Relaxed crystal structures

LiVO3 (P21/c), relaxed in r2SCAN+U:
{"group": "P2_1/n", "cell": {"a": 10.179, "b": 8.566, "c": 5.765, "beta": 111.88}, "sites": [["Li", "4e", 0.003, 0.9143, 0.2463], ["Li", "4e", -0.0081, 0.2578, 0.2976], ["V", "4e", 0.2753, 0.1272, 0.2597], ["V", "4e", 0.7016, 0.0643, 0.2293], ["O", "4e", 0.0997, 0.1218, 0.155], ["O", "4e", 0.3208, 0.3089, 0.257], ["O", "4e", 0.3513, 1.0236, 0.0683], ["O", "4e", 0.8757, 0.0881, 0.3377], ["O", "4e", 0.6174, 0.2328, 0.1785], ["O", "4e", 0.6441, 0.9321, 0.4176]]}

LiVO3 (Pbcn), relaxed in r2SCAN+U:
{"group": "Pbcn", "cell": {"a": 9.523, "b": 8.498, "c": 5.838}, "sites": [["Li", "4c", 0, 0.0809, 0.75], ["Li", "4c", 0, 0.2714, 0.25], ["V", "8d", 0.2897, 0.0958, 0.0926], ["O", "8d", 0.1161, 0.1108, 0.098], ["O", "8d", 0.3593, 0.2707, 0.1078], ["O", "8d", 0.3554, 0.9795, 0.3271]]}

LiVO3 (P21/c), relaxed in r2SCANh:
{"group": "P2_1/c", "cell": {"a": 5.774, "b": 9.422, "c": 8.621, "beta": 90.25}, "sites": [["Li", "4e", 0.764, 0.0035, 0.0872], ["Li", "4e", 0.2943, 0.9917, 0.2566], ["V", "4e", 0.0924, 0.2807, 0.1251], ["V", "4e", 0.4064, 0.6988, 0.0662], ["O", "4e", 0.088, 0.1054, 0.1227], ["O", "4e", 0.1135, 0.3311, 0.3035], ["O", "4e", 0.3373, 0.3536, 0.0271], ["O", "4e", 0.3967, 0.8722, 0.0883], ["O", "4e", 0.4066, 0.6169, 0.2339], ["O", "4e", 0.173, 0.6411, 0.9428]]}

InV3O9 (P-6c2), relaxed in r2SCAN:
{"group": "P-6c2", "cell": {"a": 7.382, "c": 10.444}, "sites": [["In", "2c", "1/3", "2/3", 0], ["V", "6k", 0.0697, 0.2824, 0.25], ["O", "6k", 0.2467, 0.1866, 0.25], ["O", "12l", 0.1074, 0.425, 0.1202]]}

AlV3O9 (P-6c2), relaxed in r2SCAN+U:
{"group": "P-6c2", "cell": {"a": 7.109, "c": 9.769}, "sites": [["Al", "2c", "1/3", "2/3", 0], ["V", "6k", 0.077, 0.295, 0.25], ["O", "6k", 0.2567, 0.1905, 0.25], ["O", "12l", 0.121, 0.4455, 0.1116]]}

LiVO3 (C2/c), relaxed in r2SCAN+U:
{"group": "C2/c", "cell": {"a": 10.362, "b": 9.859, "c": 5.58, "beta": 115.37}, "sites": [["Li", "4e", 0, 0.153, 0.25], ["Li", "4e", 0, 0.8029, 0.25], ["V", "8f", 0.1957, 0.4098, 0.2398], ["O", "8f", 0.1195, 0.2626, 0.1176], ["O", "8f", 0.1282, 0.1039, 0.6269], ["O", "8f", 0.1425, 0.465, 0.4862]]}

LiVO3 (R-3), relaxed in r2SCAN+U:
{"group": "R-3", "cell": {"a": 4.891, "c": 13.997}, "sites": [["Li", "6c", 0, 0, 0.3552], ["V", "6c", 0, 0, 0.141], ["O", "18f", 0.3282, 0.0341, 0.243]]}
